Relaxed structures: Pnma YAlO3(001) on Pnma Ca2Si(011)

2 cells of YAlO3(001) on 1 of Ca2Si(011), with [010] along [100]; the film is strained by +3.1% and −3.9% in the plane and +0.3% along its normal. The learned potential PET-MAD placed the film on the substrate, for up to three pairs of terminations. DFT then relaxed up to 6 Å on each side of the interface, with the rest of the substrate held and the rest of the film rigid, and the same atoms of each slab alone.

The interface (28 Al, 48 Ca, 84 O, 24 Si and 28 Y atoms), relaxed in r2SCAN+rVV10:
212
Lattice="7.5898 0 0 0 10.2027 0 0 0 57.6" pbc="T T F"
Ca 3.218 3.831 7.186
Ca 0.566 8.937 7.194
Ca 6.279 1.594 7.884
Ca 5.104 6.696 7.884
Si 1.706 1.427 8.135
Si 2.087 6.526 8.132
Ca 0.838 4.049 9.307
Si 5.488 4.102 9.262
Ca 2.957 9.148 9.303
Si 5.892 9.206 9.264
Ca 3.777 2.068 10.529
Ca 0.018 7.175 10.532
Ca 0.188 0.818 11.006
Ca 3.606 5.918 11.005
Ca 6.418 3.941 12.137
Ca 4.967 9.042 12.137
Si 1.874 3.711 12.259
Si 1.921 8.812 12.259
Si 5.669 1.395 13.497
Si 5.716 6.496 13.497
Ca 2.623 1.166 13.62
Ca 1.172 6.267 13.62
Ca 3.94 4.253 14.696
Ca 7.444 9.355 14.696
Ca 0.145 3.12 15.302
Ca 3.65 8.221 15.302
Ca 4.967 1.106 16.378
Ca 6.418 6.207 16.378
Si 1.921 0.877 16.5
Si 1.874 5.978 16.5
Si 5.669 3.662 17.738
Si 5.716 8.763 17.738
Ca 2.623 3.432 17.861
Ca 1.172 8.534 17.861
Ca 7.444 1.419 18.937
Ca 3.94 6.52 18.937
Ca 3.65 0.285 19.543
Ca 0.145 5.386 19.543
Ca 4.967 3.373 20.619
Ca 6.418 8.474 20.619
Si 1.921 3.143 20.742
Si 1.874 8.245 20.742
Si 5.716 0.827 21.98
Si 5.669 5.928 21.98
Ca 1.172 0.598 22.102
Ca 2.623 5.699 22.102
Ca 7.444 3.685 23.178
Ca 3.94 8.787 23.178
Ca 3.65 2.552 23.784
Ca 0.145 7.653 23.784
Ca 6.418 0.538 24.86
Ca 4.967 5.639 24.86
Si 1.874 0.309 24.983
Si 1.921 5.41 24.983
Si 5.716 3.094 26.221
Si 5.669 8.195 26.221
Ca 1.2 2.846 26.304
Ca 2.691 7.985 26.315
Ca 7.46 5.962 27.223
Ca 3.951 0.745 27.535
Ca 3.643 5.027 27.994
Ca 0.024 9.789 27.997
Si 1.675 7.444 29.01
Si 1.856 2.785 29.122
Ca 6.563 3.089 29.148
Si 5.806 0.062 30.601
Ca 3.873 8.067 30.606
Ca 7.034 7.576 30.744
Ca 4.035 2.327 30.899
Si 5.16 5.14 31.04
Ca 1.921 5.246 30.968
Ca 0.797 1.177 31.288
O 7.377 7.741 32.938
O 3.694 7.822 32.882
O 7.423 2.533 32.957
O 3.704 2.563 33.025
O 1.724 5.859 33.288
O 1.742 0.764 33.404
Y 5.59 3.701 33.627
Al 3.643 6.194 33.808
Y 5.543 8.745 33.758
Al 7.473 6.213 33.925
Y 1.751 8.54 33.873
Al 3.602 1.089 34.029
Y 1.746 3.4 34.011
Al 7.404 1.098 34.057
O 5.556 6.156 34.23
O 5.52 0.927 34.285
O 0.072 4.655 34.921
O 3.39 4.682 34.943
O 0.102 9.749 34.979
O 3.365 9.758 34.984
O 0.241 7.186 35.434
O 3.264 7.2 35.37
O 0.212 2.085 35.504
O 3.232 2.082 35.499
O 5.527 3.467 36.032
O 5.536 8.551 36.05
Y 1.73 0.78 36.493
Al 3.662 3.597 36.473
Al 7.4 3.601 36.488
Y 1.778 5.955 36.46
Y 5.524 6.286 36.487
Al 3.654 8.665 36.47
Al 7.413 8.662 36.486
Y 5.521 1.226 36.565
O 1.73 3.724 36.888
O 1.74 8.761 36.915
O 3.971 5.062 37.577
O 7.075 5.064 37.579
O 3.966 10.154 37.584
O 7.094 10.159 37.583
O 3.961 2.519 38.007
O 7.095 2.521 38.012
O 3.955 7.604 37.985
O 7.099 7.615 38.004
O 1.735 1.12 38.663
O 1.735 6.221 38.663
Y 5.527 3.786 39.028
Y 5.527 8.887 39.028
Al 3.631 1.032 39.088
Al 7.425 1.032 39.089
Y 1.734 3.379 39.15
Al 3.631 6.133 39.088
Al 7.425 6.134 39.089
Y 1.734 8.48 39.15
O 5.526 0.945 39.514
O 5.526 6.046 39.514
O 3.296 4.649 40.173
O 0.17 4.655 40.177
O 0.17 9.756 40.177
O 3.296 9.75 40.173
O 0.169 2.103 40.591
O 3.298 2.097 40.595
O 0.169 7.205 40.591
O 3.298 7.198 40.595
O 5.526 3.498 41.254
O 5.526 8.599 41.254
Y 1.735 0.828 41.619
Y 1.735 5.929 41.619
Y 5.527 1.236 41.739
Al 3.63 3.582 41.68
Al 7.425 3.583 41.68
Y 5.527 6.337 41.739
Al 3.63 8.684 41.68
Al 7.425 8.684 41.68
O 1.736 3.668 42.105
O 1.736 8.769 42.105
O 3.964 5.067 42.764
O 7.093 5.062 42.768
O 3.964 10.168 42.764
O 7.093 10.163 42.768
O 3.964 2.516 43.185
O 7.091 2.511 43.182
O 3.964 7.618 43.185
O 7.091 7.613 43.182
O 1.735 1.12 43.845
O 1.735 6.221 43.845
Y 5.527 3.786 44.21
Y 5.527 8.887 44.21
Al 3.631 1.032 44.27
Al 7.425 1.032 44.271
Y 1.734 3.379 44.332
Al 3.631 6.133 44.27
Al 7.425 6.134 44.271
Y 1.734 8.48 44.332
O 5.526 0.945 44.696
O 5.526 6.046 44.696
O 0.173 4.641 45.333
O 3.295 4.64 45.331
O 0.173 9.743 45.333
O 3.295 9.741 45.331
O 0.18 2.105 45.776
O 3.285 2.103 45.779
O 0.18 7.206 45.776
O 3.285 7.204 45.779
O 5.528 3.477 46.437
O 5.528 8.578 46.437
Y 1.732 0.855 46.829
Y 1.732 5.956 46.829
Y 5.526 1.255 46.926
Al 3.63 3.58 46.865
Al 7.426 3.58 46.865
Y 5.526 6.356 46.926
Al 3.63 8.681 46.865
Al 7.426 8.681 46.865
O 1.733 3.702 47.302
O 1.733 8.803 47.302
O 3.917 0.004 47.834
O 7.137 0.003 47.835
O 3.917 5.105 47.834
O 7.137 5.104 47.835
O 3.914 2.517 48.423
O 7.142 2.516 48.421
O 3.914 7.618 48.423
O 7.142 7.617 48.421
O 1.732 1.212 49.272
O 1.732 6.314 49.272
Al 3.703 0.913 49.372
Al 7.356 0.913 49.371
Al 3.703 6.014 49.372
Al 7.356 6.014 49.371
Y 1.734 3.562 49.532
Y 1.734 8.663 49.532
Y 5.53 3.74 49.61
Y 5.53 8.841 49.61
O 5.529 1.087 49.823
O 5.529 6.189 49.823
O 3.519 4.502 50.376
O 7.54 4.501 50.375
O 3.519 9.603 50.376
O 7.54 9.602 50.375

The strained slab of Pnma YAlO3(001) alone (28 Al, 84 O and 28 Y atoms), relaxed in r2SCAN+rVV10:
140
Lattice="7.5898 0 0 0 10.2027 0 0 0 30.72" pbc="T T F"
O 3.721 2.699 6.665
O 7.315 2.7 6.665
O 3.721 7.801 6.665
O 7.315 7.801 6.665
O 1.724 0.979 7.192
O 1.724 6.08 7.192
Y 1.723 3.494 7.403
Y 1.723 8.595 7.403
Y 5.518 3.623 7.509
Y 5.518 8.725 7.509
Al 3.544 1.19 7.664
Al 7.493 1.191 7.664
Al 3.544 6.292 7.664
Al 7.493 6.292 7.664
O 5.519 0.898 7.76
O 5.519 6 7.76
O 0.104 4.686 8.614
O 3.343 4.685 8.613
O 0.104 9.787 8.614
O 3.343 9.787 8.613
O 0.113 2.094 9.2
O 3.334 2.094 9.199
O 0.113 7.195 9.2
O 3.334 7.195 9.199
O 5.518 3.5 9.733
O 5.518 8.601 9.733
Y 1.724 0.844 10.129
Y 1.724 5.946 10.129
Y 5.519 1.237 10.201
Al 3.619 3.617 10.172
Al 7.417 3.617 10.172
Y 5.519 6.338 10.201
Al 3.619 8.719 10.172
Al 7.417 8.719 10.172
O 1.723 3.716 10.59
O 1.723 8.817 10.59
O 3.96 5.095 11.253
O 7.077 5.095 11.255
O 3.96 10.196 11.253
O 7.077 10.196 11.255
O 3.955 2.554 11.698
O 7.08 2.553 11.698
O 3.955 7.656 11.698
O 7.08 7.655 11.698
O 1.725 1.151 12.344
O 1.725 6.252 12.344
Y 5.517 3.817 12.709
Y 5.517 8.918 12.709
Al 3.621 1.063 12.769
Al 7.415 1.063 12.77
Y 1.724 3.41 12.831
Al 3.621 6.164 12.769
Al 7.415 6.165 12.77
Y 1.724 8.511 12.831
O 5.516 0.976 13.196
O 5.516 6.077 13.196
O 0.161 4.686 13.859
O 3.287 4.68 13.854
O 0.161 9.787 13.859
O 3.287 9.781 13.854
O 0.159 2.134 14.273
O 3.288 2.128 14.277
O 0.159 7.236 14.273
O 3.288 7.229 14.277
O 5.516 3.529 14.936
O 5.516 8.63 14.936
Y 1.725 0.859 15.3
Y 1.725 5.96 15.3
Y 5.518 1.267 15.421
Al 3.62 3.613 15.362
Al 7.415 3.614 15.362
Y 5.518 6.368 15.421
Al 3.62 8.714 15.362
Al 7.415 8.716 15.362
O 1.726 3.699 15.787
O 1.726 8.8 15.787
O 3.954 5.098 16.445
O 7.083 5.093 16.45
O 3.954 10.199 16.445
O 7.083 10.194 16.45
O 3.954 2.547 16.867
O 7.082 2.542 16.864
O 3.954 7.649 16.867
O 7.082 7.644 16.864
O 1.725 1.151 17.526
O 1.725 6.252 17.526
Y 5.517 3.817 17.891
Y 5.517 8.918 17.891
Al 3.621 1.063 17.951
Al 7.415 1.063 17.952
Y 1.724 3.41 18.013
Al 3.621 6.164 17.951
Al 7.415 6.165 17.952
Y 1.724 8.511 18.013
O 5.516 0.976 18.378
O 5.516 6.077 18.378
O 0.163 4.673 19.015
O 3.285 4.671 19.012
O 0.163 9.774 19.015
O 3.285 9.772 19.012
O 0.17 2.136 19.458
O 3.275 2.134 19.46
O 0.17 7.237 19.458
O 3.275 7.235 19.46
O 5.518 3.508 20.118
O 5.518 8.609 20.118
Y 1.722 0.886 20.511
Al 3.621 3.611 20.547
Al 7.416 3.611 20.547
Y 1.722 5.987 20.511
Al 3.621 8.712 20.547
Al 7.416 8.712 20.547
Y 5.516 1.286 20.607
Y 5.516 6.387 20.607
O 1.723 3.733 20.984
O 1.723 8.834 20.984
O 3.907 0.035 21.515
O 7.127 0.034 21.516
O 3.907 5.136 21.515
O 7.127 5.135 21.516
O 3.904 2.548 22.104
O 7.132 2.547 22.102
O 3.904 7.649 22.104
O 7.132 7.648 22.102
O 1.722 1.244 22.953
O 1.722 6.345 22.953
Al 3.693 0.944 23.053
Al 7.346 0.944 23.053
Al 3.693 6.045 23.053
Al 7.346 6.045 23.053
Y 1.724 3.593 23.214
Y 1.724 8.694 23.214
Y 5.52 3.771 23.292
Y 5.52 8.872 23.292
O 5.519 1.118 23.505
O 5.519 6.22 23.505
O 3.51 4.533 24.057
O 7.53 4.532 24.057
O 3.51 9.634 24.057
O 7.53 9.633 24.057

The interface (28 Al, 48 Ca, 84 O, 24 Si and 28 Y atoms), relaxed in r2SCAN+rVV10:
212
Lattice="7.5898 0 0 0 10.2027 0 0 0 57.6" pbc="T T F"
Ca 3.218 3.831 7.148
Ca 0.566 8.937 7.156
Ca 6.279 1.594 7.846
Ca 5.104 6.696 7.846
Si 1.706 1.427 8.096
Si 2.087 6.526 8.094
Si 5.488 4.102 9.224
Si 5.892 9.206 9.225
Ca 0.838 4.049 9.269
Ca 2.957 9.148 9.265
Ca 3.777 2.068 10.491
Ca 0.018 7.175 10.494
Ca 0.188 0.818 10.968
Ca 3.606 5.918 10.967
Ca 6.418 3.941 12.098
Ca 4.967 9.042 12.098
Si 1.874 3.711 12.221
Si 1.921 8.812 12.221
Si 5.669 1.395 13.459
Si 5.716 6.496 13.459
Ca 2.623 1.166 13.582
Ca 1.172 6.267 13.582
Ca 3.94 4.253 14.658
Ca 7.444 9.355 14.658
Ca 0.145 3.12 15.264
Ca 3.65 8.221 15.264
Ca 4.967 1.106 16.34
Ca 6.418 6.207 16.34
Si 1.921 0.877 16.462
Si 1.874 5.978 16.462
Si 5.669 3.662 17.7
Si 5.716 8.763 17.7
Ca 2.623 3.432 17.823
Ca 1.172 8.534 17.823
Ca 7.444 1.419 18.899
Ca 3.94 6.52 18.899
Ca 3.65 0.285 19.505
Ca 0.145 5.386 19.505
Ca 4.967 3.373 20.581
Ca 6.418 8.474 20.581
Si 1.921 3.143 20.704
Si 1.874 8.245 20.704
Si 5.716 0.827 21.941
Si 5.669 5.928 21.941
Ca 1.172 0.598 22.064
Ca 2.623 5.699 22.064
Ca 7.444 3.685 23.14
Ca 3.94 8.787 23.14
Ca 3.65 2.552 23.746
Ca 0.145 7.653 23.746
Ca 6.418 0.538 24.822
Ca 4.967 5.639 24.822
Si 1.874 0.309 24.945
Si 1.921 5.41 24.945
Si 5.716 3.094 26.183
Si 5.669 8.195 26.183
Ca 1.165 2.884 26.254
Ca 2.603 7.965 26.267
Ca 3.913 0.889 27.395
Ca 7.399 5.985 27.461
Ca 3.682 4.783 27.887
Ca 0.131 9.893 27.886
Si 1.992 2.614 29.075
Ca 6.67 2.755 29.104
Si 1.773 7.753 29.136
Ca 4.672 7.917 29.099
Si 5.746 5.419 30.338
Si 5.603 0.286 30.586
Ca 1.243 5.126 30.643
Ca 2.455 0.093 30.706
Ca 4.261 3.109 31.106
Ca 7.104 8.063 31.117
O 1.417 5.901 32.736
O 1.735 0.599 32.772
O 5.669 7.563 32.804
O 5.561 2.614 32.914
O 3.056 3.79 32.95
Y 3.737 6.342 33.015
Y 7.083 1.014 33.11
O 3.38 8.59 33.407
Al 5.115 8.903 33.8
Y 3.508 1.741 33.891
Y 7.274 6.605 33.921
O 0.056 9.017 33.88
Al 5.812 3.895 34.034
Al 1.717 4.358 33.951
Al 1.847 9.315 33.985
O 7.545 4.186 34.258
O 5.216 0.337 34.592
O 5.209 5.477 34.618
O 2.366 5.549 35.069
O 2.349 0.336 35.174
O 2.107 2.975 35.312
O 5.41 8.113 35.431
O 5.252 2.995 35.465
O 1.879 8.154 35.498
O 7.466 1.489 35.942
O 7.449 6.588 36.099
Y 3.671 4.269 36.445
Y 7.492 8.973 36.42
Al 1.778 1.464 36.455
Al 5.614 1.476 36.457
Al 1.834 6.618 36.462
Al 5.57 6.628 36.508
Y 3.673 9.241 36.464
Y 7.523 3.781 36.572
O 3.751 1.407 36.914
O 3.741 6.589 36.92
O 5.871 5.075 37.499
O 5.906 10.189 37.514
O 1.431 0.021 37.604
O 1.499 5.097 37.557
O 1.454 2.566 37.944
O 5.978 2.551 37.981
O 1.484 7.632 38.016
O 5.931 7.648 38.012
O 3.699 3.946 38.646
O 3.699 9.047 38.646
Y 7.491 1.28 39.011
Y 7.491 6.381 39.011
Y 3.698 1.686 39.133
Al 1.799 4.033 39.072
Al 5.595 4.033 39.07
Y 3.698 6.788 39.133
Al 1.799 9.134 39.072
Al 5.595 9.135 39.07
O 7.489 4.121 39.497
O 7.489 9.222 39.497
O 2.134 0.41 40.16
O 5.261 0.416 40.156
O 2.134 5.512 40.16
O 5.261 5.518 40.156
O 2.133 2.962 40.574
O 5.262 2.969 40.578
O 2.133 8.063 40.574
O 5.262 8.07 40.578
O 7.49 1.567 41.237
O 7.49 6.668 41.237
Y 3.699 4.237 41.602
Y 3.699 9.339 41.602
Al 1.8 1.482 41.663
Al 5.594 1.483 41.663
Y 7.492 3.829 41.722
Al 1.8 6.583 41.663
Al 5.594 6.584 41.663
Y 7.492 8.931 41.722
O 3.7 1.397 42.088
O 3.7 6.498 42.088
O 5.928 5.1 42.747
O 5.928 10.201 42.747
O 1.467 0.004 42.751
O 1.467 5.105 42.751
O 5.928 2.549 43.168
O 1.466 2.554 43.165
O 1.466 7.655 43.165
O 5.928 7.65 43.168
O 3.699 3.946 43.828
O 3.699 9.047 43.828
Y 7.491 1.28 44.193
Y 7.491 6.381 44.193
Y 3.698 1.686 44.315
Al 1.799 4.033 44.254
Al 5.595 4.033 44.252
Y 3.698 6.788 44.315
Al 1.799 9.134 44.254
Al 5.595 9.135 44.252
O 7.489 4.121 44.679
O 7.489 9.222 44.679
O 5.24 0.43 45.322
O 5.24 5.531 45.322
O 2.134 0.365 45.399
O 2.134 5.466 45.399
O 2.183 2.921 45.689
O 2.183 8.022 45.689
O 5.282 2.991 45.798
O 5.282 8.093 45.798
O 7.46 1.523 46.393
O 7.46 6.625 46.393
Al 1.794 1.487 46.839
Al 1.794 6.589 46.839
Al 5.606 1.498 46.852
Y 7.504 3.913 46.893
Y 3.7 4.218 46.855
Al 5.606 6.599 46.852
Y 7.504 9.015 46.893
Y 3.7 9.32 46.855
O 3.709 1.444 47.299
O 3.709 6.545 47.299
O 5.848 5.077 47.85
O 5.848 10.178 47.85
O 1.547 0.105 48.118
O 1.314 2.675 48.079
O 1.547 5.207 48.118
O 1.314 7.777 48.079
O 5.898 2.57 48.547
O 5.898 7.671 48.547
O 3.662 4.004 49.262
O 3.662 9.105 49.262
Al 1.771 3.737 49.413
Al 5.774 4.206 49.428
Al 1.771 8.838 49.413
Al 5.774 9.307 49.428
Y 3.857 1.512 49.536
Y 3.857 6.613 49.536
Y 0.051 1.366 49.604
Y 0.051 6.467 49.604
O 0.02 4.128 49.888
O 0.02 9.229 49.888
O 5.563 0.561 50.452
O 1.965 2.191 50.452
O 5.563 5.662 50.452
O 1.965 7.292 50.452

The strained slab of Pnma YAlO3(001) alone (28 Al, 84 O and 28 Y atoms), relaxed in r2SCAN+rVV10:
140
Lattice="7.5898 0 0 0 10.2027 0 0 0 30.72" pbc="T T F"
O 1.609 0.788 6.578
O 5.59 2.42 6.576
O 1.609 5.89 6.578
O 5.59 7.521 6.576
O 3.546 3.955 7.132
O 3.546 9.056 7.132
Y 3.526 1.616 7.414
Y 3.526 6.717 7.414
Y 7.307 1.48 7.484
Y 7.307 6.582 7.484
Al 5.385 3.872 7.596
Al 1.799 4.35 7.607
Al 5.385 8.973 7.596
Al 1.799 9.451 7.607
O 7.494 4.073 7.754
O 7.494 9.174 7.754
O 5.262 0.406 8.471
O 5.262 5.507 8.471
O 2.249 0.298 8.948
O 2.013 2.872 8.892
O 2.249 5.399 8.948
O 2.013 7.973 8.892
O 5.305 3 9.167
O 5.305 8.101 9.167
O 7.445 1.532 9.717
O 7.445 6.634 9.717
Y 3.646 4.159 10.138
Y 3.646 9.26 10.138
Al 1.774 1.492 10.18
Al 5.551 1.481 10.169
Y 7.461 3.866 10.161
Al 1.774 6.594 10.18
Al 5.551 6.582 10.169
Y 7.461 8.967 10.161
O 3.696 1.463 10.619
O 3.696 6.564 10.619
O 5.871 5.089 11.215
O 5.871 10.19 11.215
O 1.384 0.057 11.328
O 1.384 5.158 11.328
O 1.436 2.618 11.614
O 1.436 7.719 11.614
O 5.916 2.553 11.692
O 5.916 7.655 11.692
O 3.667 3.962 12.344
O 3.667 9.064 12.344
Y 7.458 1.296 12.709
Y 7.458 6.397 12.709
Y 3.666 1.703 12.831
Al 1.767 4.05 12.77
Al 5.563 4.05 12.769
Y 3.666 6.804 12.831
Al 1.767 9.151 12.77
Al 5.563 9.151 12.769
O 7.457 4.137 13.196
O 7.457 9.239 13.196
O 2.102 0.427 13.859
O 5.229 0.433 13.854
O 2.102 5.528 13.859
O 5.229 5.534 13.854
O 2.101 2.978 14.273
O 5.23 2.985 14.277
O 2.101 8.08 14.273
O 5.23 8.086 14.277
O 7.458 1.584 14.936
O 7.458 6.685 14.936
Y 3.667 4.254 15.301
Y 3.667 9.355 15.301
Al 1.767 1.499 15.362
Al 5.562 1.5 15.362
Y 7.46 3.846 15.421
Al 1.767 6.6 15.362
Al 5.562 6.601 15.362
Y 7.46 8.947 15.421
O 3.668 1.414 15.787
O 3.668 6.515 15.787
O 1.435 0.02 16.45
O 5.896 0.015 16.445
O 1.435 5.122 16.45
O 5.896 5.116 16.445
O 1.434 2.571 16.864
O 5.896 2.566 16.867
O 1.434 7.672 16.864
O 5.896 7.667 16.867
O 3.667 3.962 17.526
O 3.667 9.064 17.526
Y 7.458 1.296 17.891
Y 7.458 6.397 17.891
Y 3.666 1.703 18.013
Al 1.767 4.05 17.952
Al 5.563 4.05 17.951
Y 3.666 6.804 18.013
Al 1.767 9.151 17.952
Al 5.563 9.151 17.951
O 7.457 4.137 18.378
O 7.457 9.239 18.378
O 5.208 0.447 19.02
O 5.208 5.548 19.02
O 2.102 0.381 19.098
O 2.102 5.483 19.098
O 2.15 2.937 19.388
O 2.15 8.038 19.388
O 5.25 3.008 19.497
O 5.25 8.109 19.497
O 7.428 1.54 20.091
O 7.428 6.641 20.091
Al 1.762 1.504 20.538
Al 1.762 6.605 20.538
Al 5.574 1.514 20.55
Y 7.472 3.93 20.591
Y 3.668 4.235 20.553
Al 5.574 6.616 20.55
Y 7.472 9.031 20.591
Y 3.668 9.336 20.553
O 3.677 1.461 20.998
O 3.677 6.562 20.998
O 5.816 5.093 21.549
O 5.816 10.194 21.549
O 1.515 0.122 21.817
O 1.282 2.692 21.778
O 1.515 5.223 21.817
O 1.282 7.793 21.778
O 5.866 2.586 22.246
O 5.866 7.688 22.246
O 3.63 4.021 22.961
O 3.63 9.122 22.961
Al 1.739 3.753 23.112
Al 5.742 4.223 23.127
Al 1.739 8.855 23.112
Al 5.742 9.324 23.127
Y 3.825 1.528 23.234
Y 3.825 6.63 23.234
Y 0.018 1.383 23.302
Y 0.018 6.484 23.302
O 7.578 4.144 23.586
O 7.578 9.246 23.586
O 5.531 0.577 24.15
O 1.933 2.207 24.151
O 5.531 5.679 24.15
O 1.933 7.308 24.151
